Relaxed structures from a DFT study of one V atom on free-standing monolayer h-BN with a divacancy

They can include metastable forms and reference structures, such as a clean host or a free molecule. Learned potentials proposed many of the starting structures, and made any amorphous part.

A slab (B35N35V, net moment 1 μB), relaxed in r2SCAN+rVV10:
71
Lattice="14.9964 0 0 -7.4982 12.9873 0 0 0 14" pbc="T T F"
N 1.88 6.136 6.439
B -1.875 6.855 6.445
B 0.626 6.855 6.426
B 3.128 6.851 6.445
N -1.877 8.299 6.42
N 0.624 8.297 6.405
N 3.123 8.29 6.435
B -3.124 9.017 6.441
B -0.626 9.018 6.411
B 1.874 9.016 6.422
N -0.628 10.462 6.418
N 1.869 10.458 6.444
B -1.874 11.183 6.441
B 0.623 11.182 6.44
B 4.37 0.36 6.505
B 6.873 0.359 6.472
B 9.373 0.356 6.528
N 4.372 1.798 6.528
N 6.875 1.801 6.494
B 5.627 2.522 6.506
B 8.131 2.521 6.518
N 0.639 3.992 6.545
N 3.126 3.958 6.525
N 5.627 3.964 6.505
N 8.127 3.965 6.516
B -0.624 4.696 6.527
B 1.882 4.698 6.495
B 4.377 4.684 6.498
B 6.879 4.686 6.505
B 9.38 4.684 6.518
B 11.875 4.69 6.534
N -3.125 6.136 6.473
N -0.624 6.138 6.451
N 4.379 6.129 6.473
N 6.878 6.131 6.503
N 9.375 6.132 6.493
B 5.63 6.853 6.495
B 8.127 6.851 6.503
B 10.623 6.854 6.473
N -4.377 8.302 6.462
N 5.632 8.299 6.518
N 8.127 8.3 6.523
B 4.37 9.007 6.487
B 9.371 9.02 6.502
N 4.36 10.436 6.532
N -5.626 10.475 6.536
N -3.126 10.462 6.452
B -4.366 11.178 6.508
B 3.119 11.179 6.517
N -4.388 12.62 6.538
N -1.881 12.625 6.462
N 0.621 12.624 6.468
N 9.377 1.8 6.553
B 3.123 2.512 6.572
B 10.637 2.516 6.609
N -1.874 3.978 6.585
N 10.627 3.965 6.556
B 6.883 9.025 6.564
N 3.116 12.619 6.575
B 1.865 0.322 6.672
B 11.875 0.342 6.741
N 1.864 1.775 6.666
N 11.881 1.798 6.728
B 0.619 2.563 6.711
N 6.893 10.484 6.656
B 5.587 11.168 6.696
B 8.152 11.21 6.666
B 13.139 2.531 6.752
N -0.595 1.895 6.928
N 5.56 12.554 6.908
V 14.733 0.146 7.595
